Relaxed structures from a DFT study of Sb on Ga's site at the intrinsic stacking fault on (111) in GaP (F-43m)

They can include metastable forms, forms that only their symmetry keeps from distorting, and reference structures, such as a clean host or a free molecule. Many lattices were held, and may come from another functional. Learned potentials proposed many of the starting structures, and made any amorphous part.

A periodic cell with the fault and a point defect at one site (95 Ga, 96 P and 1 Sb atoms), relaxed in r2SCAN:
192
Lattice="11.5961 -6.695 0 0 13.3901 0 0 0 25.2799" pbc="T T T"
P 0 0 2.349
P 7.731 0 2.346
P 3.866 6.696 2.346
P 5.802 -3.349 2.355
P 9.665 -3.348 2.352
P 3.864 0.001 2.352
P 1.933 3.347 2.352
P 5.795 3.346 2.354
P 9.665 3.349 2.352
P 0.001 6.7 2.354
P 7.733 6.695 2.352
P 1.932 10.044 2.352
Ga 7.735 -4.465 3.144
Ga 1.932 -1.115 3.14
Ga 5.799 -1.115 3.135
Ga 9.663 -1.115 3.135
Ga 0.001 2.231 3.141
Ga 3.863 2.23 3.144
Ga 7.731 2.231 3.135
Ga 1.934 5.58 3.135
Ga 5.798 5.58 3.135
Ga 9.665 5.58 3.141
Ga 0 8.931 3.144
Ga 3.866 8.926 3.135
P 7.734 -4.466 5.509
P 1.931 -1.115 5.507
P 5.799 -1.115 5.499
P 9.662 -1.116 5.498
P 0 2.23 5.507
P 3.861 2.229 5.509
P 7.731 2.231 5.498
P 1.934 5.579 5.498
P 5.797 5.58 5.498
P 9.664 5.58 5.507
P 0 8.931 5.509
P 3.865 8.926 5.499
Ga 9.667 -5.581 6.303
Ga 3.867 -2.233 6.284
Ga 7.73 -2.231 6.287
Ga 1.929 1.114 6.303
Ga 5.799 1.116 6.287
Ga 9.663 1.114 6.287
Ga 0 4.466 6.284
Ga 3.867 4.464 6.287
Ga 7.729 4.462 6.283
Ga 1.933 7.809 6.287
Ga 5.797 7.811 6.287
Ga 0 11.163 6.303
P 3.87 -2.235 8.645
P 7.728 -2.23 8.65
P 9.663 1.111 8.649
P 0.001 4.466 8.646
P 7.727 4.46 8.645
P 1.934 7.805 8.65
P 5.795 7.811 8.65
P 9.669 -5.583 8.671
P 1.929 1.112 8.671
P 5.802 1.116 8.65
P 3.869 4.464 8.65
P 0.001 11.162 8.671
Ga 5.8 -3.35 9.448
Ga 9.664 -3.34 9.436
Ga 3.874 -0.005 9.437
Ga 7.732 -0.001 9.447
Ga 5.798 3.346 9.448
Ga 9.657 3.341 9.436
Ga 1.934 3.354 9.438
Ga 0.001 6.695 9.448
Ga 3.866 6.693 9.448
Ga 7.724 6.69 9.437
Ga 1.942 10.036 9.436
Ga 0.001 -0.002 9.497
P 9.665 -3.326 11.808
P 3.887 -0.013 11.809
P 7.733 -0.002 11.822
P 5.796 3.342 11.827
P 9.646 3.332 11.807
P 1.936 3.367 11.81
P 0.002 6.698 11.827
P 3.868 6.692 11.822
P 7.713 6.682 11.808
P 1.956 10.026 11.807
P 5.805 10.037 11.827
P 0.001 13.386 11.895
Ga 9.616 -5.551 12.579
Ga 3.873 -2.237 12.62
Ga 7.731 -2.229 12.623
Ga 1.982 1.14 12.581
Ga 5.805 1.112 12.623
Ga 9.662 1.11 12.624
Ga 0.003 4.466 12.62
Ga 3.869 4.465 12.623
Ga 7.729 4.459 12.62
Ga 1.939 7.804 12.623
Ga 5.796 7.806 12.624
Ga 0.003 11.095 12.578
P 9.395 -5.418 14.911
P 2.196 1.263 14.917
P 0.008 10.828 14.907
P 3.87 -2.235 15
P 7.705 -2.203 14.999
P 5.84 1.123 14.999
P 9.653 1.071 15
P 0.005 4.461 15
P 3.899 4.487 15
P 7.738 4.462 15
P 1.951 7.764 14.999
P 5.761 7.816 15
Sb 11.593 6.684 15.69
Ga 5.803 -3.352 15.793
Ga 9.633 -3.275 15.803
Ga 3.946 -0.009 15.803
Ga 7.732 -0.004 15.802
Ga 5.805 3.345 15.793
Ga 9.624 3.277 15.801
Ga 1.97 3.415 15.803
Ga 0.004 6.693 15.792
Ga 3.869 6.688 15.801
Ga 7.658 6.689 15.801
Ga 1.984 9.97 15.802
P 5.801 -3.348 18.162
P 9.664 -3.342 18.166
P 3.879 -0.002 18.167
P 7.735 -0.002 18.17
P 5.806 3.347 18.162
P 9.665 3.339 18.165
P 1.943 3.353 18.166
P 0.005 6.691 18.162
P 3.871 6.693 18.17
P 7.729 6.694 18.165
P 1.942 10.033 18.166
P 0.007 0 18.321
Ga 7.732 -4.463 18.952
Ga 1.969 -1.136 18.98
Ga 5.809 -1.12 18.962
Ga 9.668 -1.112 18.961
Ga 3.875 2.232 18.953
Ga 7.732 2.227 18.961
Ga 0.006 2.267 18.98
Ga 1.939 5.583 18.961
Ga 5.799 5.575 18.961
Ga 9.64 5.561 18.979
Ga 0.005 8.92 18.952
Ga 3.875 8.921 18.961
P 7.734 -4.464 21.319
P 1.949 -1.124 21.339
P 5.803 -1.119 21.327
P 9.668 -1.114 21.327
P 0.004 2.245 21.34
P 3.87 2.231 21.319
P 7.732 2.231 21.326
P 1.936 5.581 21.327
P 5.801 5.576 21.326
P 9.656 5.572 21.338
P 0.004 8.925 21.319
P 3.872 8.925 21.327
Ga 9.666 -5.579 22.109
Ga 3.879 -2.238 22.127
Ga 7.737 -2.233 22.112
Ga 1.939 1.116 22.109
Ga 5.801 1.113 22.111
Ga 9.667 1.117 22.111
Ga 0.004 4.473 22.127
Ga 3.867 4.462 22.111
Ga 7.726 4.457 22.126
Ga 1.937 7.812 22.111
Ga 5.804 7.808 22.112
Ga 0.004 11.155 22.109
P 9.666 -5.579 24.475
P 3.873 -2.235 24.489
P 7.735 -2.233 24.477
P 1.936 1.116 24.475
P 5.799 1.115 24.477
P 9.666 1.117 24.476
P 0.003 4.469 24.489
P 3.867 4.462 24.476
P 7.729 4.46 24.488
P 1.935 7.813 24.477
P 5.803 7.809 24.477
P 0.003 11.158 24.475
Ga 5.806 -3.351 25.271
Ga 9.667 -3.348 25.267
Ga 0.003 0 25.263
Ga 3.868 0 25.267
Ga 7.733 0 25.261
Ga 1.936 3.347 25.267
Ga 5.796 3.345 25.27
Ga 9.667 3.348 25.267
Ga 0.002 6.701 25.271
Ga 3.868 6.695 25.261
Ga 7.735 6.695 25.267
Ga 1.935 10.043 25.267

A periodic cell with the fault and a point defect at one site (95 Ga, 96 P and 1 Sb atoms), relaxed in r2SCAN:
192
Lattice="11.5961 -6.695 0 0 13.3901 0 0 0 25.2799" pbc="T T T"
P 9.629 -3.33 2.292
P -0.001 0 2.339
P 3.868 -0.003 2.338
P 7.727 0.004 2.342
P 11.594 -0.005 2.343
P 1.931 3.35 2.339
P 9.666 3.348 2.344
P 5.817 3.359 2.311
P 3.866 6.691 2.342
P 7.733 6.696 2.344
P 1.93 10.01 2.3
P 5.792 10.043 2.341
Ga 7.726 -4.461 3.13
Ga 11.555 -4.438 3.058
Ga 5.8 -1.118 3.134
Ga 9.658 -1.116 3.13
Ga 3.89 2.245 3.08
Ga 7.732 2.234 3.131
Ga 1.932 5.581 3.134
Ga 5.801 5.58 3.131
Ga 9.663 5.579 3.135
Ga -0.001 8.921 3.131
Ga 3.863 8.922 3.13
Ga 1.935 12.234 3.067
P 11.331 -4.298 5.378
P 4.052 2.333 5.425
P 1.949 12.001 5.398
P 5.8 -1.118 5.504
P 9.631 -1.084 5.499
P 7.75 2.246 5.5
P 11.585 2.199 5.5
P 1.932 5.579 5.505
P 5.817 5.59 5.5
P 9.668 5.582 5.505
P 3.87 8.888 5.499
P 7.688 8.933 5.499
Ga 7.731 -2.234 6.297
Ga 11.559 -2.163 6.296
Sb 1.885 1.108 6.291
Ga 5.853 1.108 6.303
Ga 9.652 1.122 6.294
Ga 11.571 4.411 6.294
Ga 3.887 4.508 6.301
Ga 7.734 4.467 6.297
Ga 1.93 7.809 6.297
Ga 5.79 7.801 6.294
Ga 9.596 7.815 6.291
Ga 3.909 11.098 6.299
P 9.669 -5.577 8.661
P 7.733 -2.231 8.665
P 5.805 1.117 8.669
P 9.666 1.118 8.662
P 0.001 4.464 8.664
P 3.87 4.465 8.668
P 7.735 4.465 8.664
P 1.935 7.809 8.665
P 5.802 7.809 8.662
P 0.005 11.159 8.663
P 3.87 11.154 8.667
P 1.953 1.118 8.946
Ga 9.664 -3.346 9.463
Ga 3.913 -0.025 9.52
Ga 7.74 0.002 9.462
Ga 5.804 3.35 9.465
Ga 9.667 3.347 9.46
Ga 1.937 3.391 9.517
Ga 0 6.697 9.461
Ga 3.871 6.698 9.462
Ga 7.734 6.697 9.459
Ga 11.571 6.678 9.511
Ga 1.936 10.04 9.464
Ga 5.803 10.037 9.462
P 5.803 -3.349 11.838
P 9.667 -3.348 11.841
P 7.736 0 11.839
P 5.797 3.347 11.843
P 9.663 3.347 11.837
P 0.001 6.699 11.838
P 3.867 6.699 11.838
P 7.731 6.695 11.836
P 1.935 10.046 11.842
P 3.892 -0.014 11.882
P 1.933 3.374 11.879
P 11.578 6.685 11.874
Ga 7.734 -2.232 12.634
Ga 1.936 1.116 12.616
Ga 9.665 1.118 12.632
Ga 7.731 4.464 12.633
Ga 1.934 7.813 12.634
Ga 5.8 7.811 12.631
Ga 11.588 -2.22 12.653
Ga 5.814 1.118 12.654
Ga 3.874 4.475 12.653
Ga 11.593 4.452 12.65
Ga 9.653 7.814 12.65
Ga 3.873 11.145 12.654
P 9.662 -5.574 15.021
P 7.731 -2.229 15.011
P 11.592 -2.228 15.023
P 1.935 1.118 14.999
P 5.805 1.122 15.024
P 9.666 1.118 15.007
P 3.872 4.467 15.023
P 7.735 4.466 15.01
P 1.935 7.811 15.01
P 5.8 7.812 15.007
P 0.003 11.155 15.021
P 3.867 11.154 15.024
Ga 5.803 -3.349 15.802
Ga 9.66 -3.343 15.809
Ga 0.005 0.003 15.796
Ga 3.865 0.003 15.795
Ga 7.737 0.002 15.802
Ga 1.934 3.346 15.796
Ga 9.664 3.348 15.802
Ga 5.806 3.353 15.809
Ga 0.001 6.701 15.802
Ga 3.869 6.7 15.802
Ga 7.73 6.697 15.802
Ga 1.934 10.038 15.809
P 5.8 -3.347 18.164
P 9.663 -3.345 18.171
P 0.002 0.002 18.159
P 3.864 0.003 18.158
P 7.734 0.002 18.164
P 1.933 3.347 18.159
P 9.664 3.348 18.164
P 5.801 3.35 18.171
P 0.001 6.698 18.164
P 3.867 6.698 18.164
P 7.73 6.696 18.164
P 1.933 10.042 18.171
Ga 1.934 -1.113 18.949
Ga 5.797 -1.112 18.941
Ga 0.002 2.232 18.949
Ga 3.865 2.233 18.949
Ga 1.934 5.578 18.942
Ga 9.665 5.581 18.944
Ga 7.731 -4.463 18.953
Ga 9.665 -1.113 18.952
Ga 7.733 2.232 18.953
Ga 5.799 5.582 18.953
Ga 0 8.928 18.953
Ga 3.868 8.928 18.952
P 7.73 -4.463 21.316
P 1.932 -1.114 21.314
P 5.793 -1.112 21.303
P 9.664 -1.114 21.316
P 0.001 2.231 21.314
P 3.865 2.232 21.314
P 7.733 2.232 21.317
P 1.934 5.575 21.305
P 5.8 5.581 21.316
P 9.667 5.581 21.306
P 0 8.926 21.316
P 3.867 8.927 21.316
Ga 9.664 -5.58 22.098
Ga 3.866 -2.23 22.097
Ga 7.723 -2.226 22.087
Ga 1.934 1.117 22.102
Ga 5.799 1.116 22.098
Ga 9.664 1.117 22.105
Ga 0.002 4.464 22.097
Ga 3.866 4.464 22.098
Ga 7.737 4.467 22.094
Ga 1.934 7.803 22.09
Ga 5.799 7.811 22.105
Ga 0 11.159 22.098
P 7.713 -2.221 24.447
P 9.663 -5.578 24.462
P 11.594 -2.233 24.461
P 1.933 1.116 24.469
P 5.798 1.118 24.462
P 9.664 1.116 24.471
P 3.867 4.463 24.462
P 7.743 4.47 24.456
P 1.933 7.793 24.451
P 5.799 7.811 24.471
P 0.001 11.157 24.462
P 3.862 11.157 24.461
Ga 9.641 -3.336 25.219
Ga 3.868 -0.001 25.25
Ga 5.811 3.356 25.232
Ga 1.932 10.021 25.225
Ga 5.793 -3.345 25.253
Ga 7.728 0.003 25.254
Ga 9.667 3.349 25.256
Ga 1.933 3.35 25.25
Ga 0 6.69 25.254
Ga 3.867 6.692 25.254
Ga 7.734 6.697 25.256
Ga 11.594 6.694 25.251

A periodic cell with the fault and a point defect at one site (95 Ga, 96 P and 1 Sb atoms), relaxed in r2SCAN:
192
Lattice="11.5961 -6.695 0 0 13.3901 0 0 0 25.2799" pbc="T T T"
P 9.624 -3.333 2.295
P 3.864 -0.006 2.339
P 7.723 0.001 2.343
P 11.589 -0.008 2.343
P 1.926 3.35 2.339
P 9.66 3.347 2.347
P 5.805 3.351 2.322
P 3.863 6.688 2.343
P 7.728 6.692 2.347
P 11.593 6.693 2.343
P 1.925 9.999 2.293
P 5.788 10.041 2.343
Ga 11.552 -4.437 3.06
Ga 5.796 -1.119 3.136
Ga 9.654 -1.118 3.132
Ga 3.874 2.237 3.093
Ga 7.727 2.232 3.134
Ga 11.59 2.223 3.132
Ga 1.929 5.58 3.136
Ga 5.796 5.575 3.134
Ga 9.661 5.578 3.138
Ga 3.859 8.919 3.132
Ga 7.72 8.925 3.132
Ga 1.933 12.221 3.057
P 11.344 -4.282 5.382
P 4.003 2.313 5.45
P 1.962 11.952 5.375
P 5.802 -1.117 5.506
P 9.628 -1.083 5.501
P 7.74 2.247 5.502
P 11.578 2.194 5.501
P 1.933 5.585 5.506
P 5.816 5.579 5.503
P 9.675 5.586 5.508
P 3.878 8.879 5.501
P 7.69 8.931 5.501
Ga 7.731 -2.234 6.299
Ga 11.561 -2.15 6.3
Sb 1.857 1.066 6.297
Ga 5.838 1.11 6.306
Ga 9.643 1.122 6.296
Ga 11.577 4.406 6.29
Ga 3.879 4.504 6.307
Ga 7.739 4.469 6.298
Ga 1.93 7.814 6.299
Ga 5.795 7.79 6.296
Ga 9.606 7.824 6.29
Ga 3.918 11.087 6.299
P 9.678 -5.57 8.661
P 3.876 -2.229 8.667
P 7.738 -2.225 8.667
P 5.812 1.123 8.672
P 9.671 1.127 8.664
P 0.005 4.474 8.668
P 3.877 4.475 8.673
P 7.742 4.472 8.666
P 1.94 7.816 8.667
P 5.81 7.815 8.664
P 0.015 11.17 8.66
P 1.967 1.141 8.945
Ga 5.808 -3.346 9.463
Ga 9.67 -3.34 9.464
Ga 3.92 -0.016 9.522
Ga 7.747 0.008 9.464
Ga 1.944 3.409 9.523
Ga 5.811 3.357 9.468
Ga 9.676 3.358 9.46
Ga 0.004 6.706 9.464
Ga 3.879 6.708 9.465
Ga 7.743 6.704 9.46
Ga 11.585 6.691 9.51
Ga 1.942 10.047 9.464
P 5.806 -3.346 11.84
P 9.672 -3.344 11.843
P 7.74 0.003 11.841
P 5.8 3.35 11.845
P 9.668 3.352 11.838
P 0.004 6.704 11.841
P 3.871 6.704 11.841
P 7.736 6.699 11.838
P 1.938 10.051 11.843
P 3.894 -0.012 11.883
P 1.936 3.382 11.885
P 11.585 6.69 11.873
Ga 7.738 -2.229 12.636
Ga 1.94 1.122 12.619
Ga 9.668 1.122 12.633
Ga 7.735 4.467 12.634
Ga 1.937 7.818 12.636
Ga 5.805 7.814 12.634
Ga 9.658 -5.573 12.651
Ga 11.591 -2.214 12.657
Ga 5.817 1.121 12.655
Ga 3.878 4.48 12.655
Ga 3.876 11.147 12.657
Ga 0.001 11.153 12.651
P 9.663 -5.574 15.022
P 7.732 -2.229 15.012
P 11.593 -2.226 15.027
P 1.936 1.119 15.002
P 5.805 1.122 15.025
P 9.666 1.119 15.009
P 3.874 4.468 15.025
P 7.735 4.467 15.011
P 1.935 7.812 15.013
P 5.802 7.812 15.01
P 0.004 11.157 15.022
P 3.868 11.154 15.026
Ga 5.804 -3.349 15.805
Ga 9.661 -3.343 15.811
Ga 0.006 0.005 15.798
Ga 3.866 0.003 15.797
Ga 7.737 0.002 15.804
Ga 1.936 3.348 15.798
Ga 9.665 3.349 15.803
Ga 5.807 3.353 15.811
Ga 0.001 6.702 15.805
Ga 3.87 6.7 15.804
Ga 7.732 6.697 15.803
Ga 1.935 10.039 15.811
P 9.661 -3.348 18.173
P -0.001 -0.001 18.162
P 3.862 0 18.161
P 7.732 -0.001 18.166
P 11.594 0.001 18.167
P 1.931 3.344 18.161
P 5.799 3.348 18.173
P 9.661 3.345 18.166
P 3.865 6.696 18.166
P 7.728 6.693 18.166
P 1.931 10.04 18.172
P 5.798 10.04 18.167
Ga 5.795 -1.115 18.943
Ga 1.932 5.575 18.943
Ga 9.662 5.578 18.946
Ga 1.931 -1.116 18.951
Ga 9.663 -1.116 18.954
Ga 0 2.23 18.951
Ga 3.863 2.23 18.95
Ga 7.73 2.229 18.955
Ga 11.593 2.231 18.955
Ga 5.796 5.579 18.955
Ga 3.865 8.926 18.954
Ga 7.729 8.924 18.955
P 11.592 -4.468 21.316
P 5.788 -1.115 21.305
P 9.659 -1.117 21.318
P 3.86 2.228 21.315
P 7.728 2.229 21.319
P 11.591 2.228 21.318
P 1.929 5.57 21.305
P 5.794 5.578 21.319
P 9.66 5.577 21.31
P 3.862 8.923 21.318
P 7.725 8.924 21.318
P 1.927 12.272 21.316
Ga 7.718 -2.23 22.09
Ga 11.593 -2.236 22.099
Ga 1.928 1.113 22.104
Ga 5.793 1.113 22.099
Ga 9.659 1.113 22.107
Ga 3.861 4.46 22.099
Ga 7.73 4.462 22.099
Ga 11.59 4.461 22.101
Ga 1.929 7.798 22.089
Ga 5.794 7.808 22.108
Ga 9.659 7.806 22.1
Ga 3.861 11.156 22.099
P 7.707 -2.225 24.449
P 1.927 7.785 24.448
P 11.586 -2.238 24.463
P 1.927 1.112 24.471
P 5.792 1.113 24.464
P 9.658 1.112 24.473
P 3.86 4.459 24.464
P 7.732 4.464 24.463
P 11.59 4.458 24.464
P 5.792 7.807 24.473
P 9.656 7.807 24.464
P 3.855 11.152 24.463
Ga 9.634 -3.341 25.222
Ga 5.8 3.348 25.24
Ga 1.924 10.012 25.22
Ga 3.861 -0.005 25.251
Ga 7.722 -0.001 25.256
Ga 11.589 -0.009 25.255
Ga 1.927 3.346 25.251
Ga 9.659 3.345 25.259
Ga 3.861 6.687 25.256
Ga 7.727 6.692 25.259
Ga 11.588 6.69 25.254
Ga 5.787 10.041 25.255

A periodic cell with the fault and a point defect at one site (95 Ga, 96 P and 1 Sb atoms), relaxed in r2SCAN:
192
Lattice="11.5961 -6.695 0 0 13.3901 0 0 0 25.2799" pbc="T T T"
P 5.795 -3.346 2.342
P 9.636 -3.332 2.301
P -0.001 0 2.34
P 3.868 -0.001 2.34
P 7.728 0.003 2.342
P 9.668 3.349 2.342
P 1.933 3.35 2.34
P 5.825 3.363 2.303
P 0 6.691 2.342
P 3.868 6.691 2.342
P 7.735 6.698 2.343
P 1.933 10.01 2.3
Ga 7.728 -4.461 3.13
Ga 11.562 -4.443 3.069
Ga 5.8 -1.116 3.134
Ga 9.66 -1.114 3.13
Ga 7.735 2.234 3.13
Ga 3.899 2.251 3.072
Ga 1.934 5.581 3.135
Ga 5.803 5.581 3.13
Ga 9.664 5.578 3.135
Ga 0.002 8.923 3.13
Ga 3.865 8.923 3.13
Ga 1.934 12.233 3.068
P 11.363 -4.324 5.401
P 4.093 2.364 5.406
P 1.937 11.994 5.398
P 5.8 -1.115 5.505
P 9.638 -1.092 5.499
P 7.765 2.242 5.499
P 11.59 2.195 5.499
P 1.936 5.579 5.505
P 5.827 5.6 5.499
P 9.668 5.58 5.505
P 3.877 8.89 5.499
P 7.699 8.937 5.499
Ga 7.732 -2.231 6.297
Ga 11.568 -2.171 6.298
Sb 1.929 1.109 6.283
Ga 5.863 1.114 6.298
Ga 9.663 1.115 6.294
Ga 11.565 4.406 6.296
Ga 3.898 4.52 6.299
Ga 7.736 4.464 6.297
Ga 1.936 7.81 6.297
Ga 5.801 7.808 6.294
Ga 9.601 7.81 6.296
Ga 3.904 11.1 6.297
P 9.666 -5.578 8.664
P 3.869 -2.235 8.665
P 7.733 -2.231 8.664
P 5.804 1.116 8.665
P 9.667 1.115 8.662
P 0.001 4.465 8.666
P 3.872 4.465 8.666
P 7.736 4.463 8.664
P 1.937 7.809 8.665
P 5.802 7.81 8.662
P 0.005 11.156 8.664
P 1.939 1.118 8.939
Ga 5.802 -3.351 9.462
Ga 9.665 -3.347 9.463
Ga 3.906 -0.022 9.514
Ga 7.738 0.001 9.461
Ga 5.805 3.348 9.464
Ga 9.668 3.344 9.461
Ga 1.936 3.391 9.515
Ga 0.001 6.697 9.462
Ga 3.873 6.697 9.462
Ga 7.732 6.696 9.461
Ga 11.565 6.674 9.513
Ga 1.937 10.039 9.463
P 5.805 -3.351 11.838
P 9.67 -3.35 11.841
P 7.738 -0.003 11.838
P 5.799 3.345 11.841
P 9.665 3.344 11.837
P 0.004 6.697 11.839
P 3.87 6.697 11.839
P 7.732 6.692 11.838
P 1.937 10.044 11.841
P 3.891 -0.014 11.877
P 1.937 3.371 11.878
P 11.579 6.681 11.876
Ga 7.737 -2.234 12.633
Ga 1.937 1.115 12.617
Ga 9.667 1.114 12.632
Ga 7.733 4.461 12.633
Ga 1.937 7.812 12.634
Ga 5.802 7.809 12.632
Ga 11.592 -2.222 12.652
Ga 5.815 1.116 12.651
Ga 11.595 4.449 12.651
Ga 3.877 4.473 12.652
Ga 9.654 7.811 12.651
Ga 3.874 11.144 12.652
P 9.663 -5.577 15.021
P 7.733 -2.232 15.01
P 1.937 1.114 14.999
P 5.806 1.118 15.021
P 9.667 1.114 15.008
P -0.001 4.464 15.023
P 3.875 4.464 15.022
P 7.736 4.463 15.01
P 1.937 7.808 15.01
P 5.802 7.809 15.008
P 0.005 11.151 15.021
P 3.868 11.152 15.022
Ga 5.804 -3.351 15.802
Ga 9.663 -3.346 15.808
Ga 0.007 0 15.796
Ga 3.867 0 15.796
Ga 7.738 -0.001 15.802
Ga 1.937 3.343 15.796
Ga 5.807 3.349 15.808
Ga 9.666 3.344 15.802
Ga 0.003 6.697 15.802
Ga 3.871 6.697 15.802
Ga 7.732 6.693 15.802
Ga 1.937 10.036 15.808
P 5.801 -3.35 18.164
P 9.664 -3.348 18.17
P 0.003 0 18.159
P 3.865 0 18.159
P 7.734 -0.001 18.164
P 1.934 3.344 18.159
P 5.801 3.347 18.17
P 9.665 3.345 18.164
P 0.002 6.695 18.164
P 3.868 6.695 18.164
P 7.731 6.694 18.164
P 1.935 10.039 18.17
Ga 1.935 -1.116 18.949
Ga 5.798 -1.115 18.942
Ga 0.002 2.23 18.949
Ga 3.866 2.23 18.949
Ga 1.935 5.575 18.942
Ga 9.667 5.579 18.942
Ga 9.666 -1.116 18.952
Ga 7.734 2.229 18.952
Ga 5.8 5.579 18.952
Ga 0.001 8.925 18.952
Ga 3.869 8.925 18.952
Ga 7.732 8.924 18.952
P 7.73 -4.464 21.316
P 1.933 -1.115 21.314
P 5.794 -1.114 21.304
P 9.664 -1.115 21.316
P 0.001 2.231 21.314
P 3.865 2.231 21.314
P 7.733 2.231 21.316
P 1.933 5.573 21.305
P 5.799 5.58 21.316
P 9.668 5.581 21.305
P 0 8.925 21.316
P 3.867 8.925 21.316
Ga 9.664 -5.581 22.098
Ga 3.866 -2.231 22.098
Ga 7.724 -2.228 22.09
Ga 1.933 1.116 22.103
Ga 5.798 1.115 22.098
Ga 9.664 1.116 22.105
Ga 0.001 4.463 22.098
Ga 3.865 4.463 22.098
Ga 7.738 4.467 22.091
Ga 1.934 7.802 22.09
Ga 5.799 7.81 22.105
Ga 0 11.158 22.098
P 9.663 -5.578 24.462
P 7.716 -2.223 24.451
P 11.594 -2.233 24.462
P 1.932 1.116 24.469
P 5.798 1.117 24.462
P 9.663 1.116 24.471
P 3.867 4.463 24.462
P 7.745 4.471 24.452
P 1.933 7.793 24.451
P 5.798 7.811 24.471
P 0.001 11.157 24.462
P 3.863 11.158 24.462
Ga 9.645 -3.337 25.225
Ga 5.815 3.357 25.227
Ga 1.932 10.021 25.224
Ga 5.794 -3.346 25.253
Ga 3.867 -0.001 25.251
Ga 7.728 0.003 25.254
Ga 9.667 3.349 25.254
Ga 1.933 3.35 25.252
Ga 0 6.691 25.254
Ga 3.866 6.691 25.254
Ga 7.734 6.697 25.255
Ga 11.594 6.694 25.251
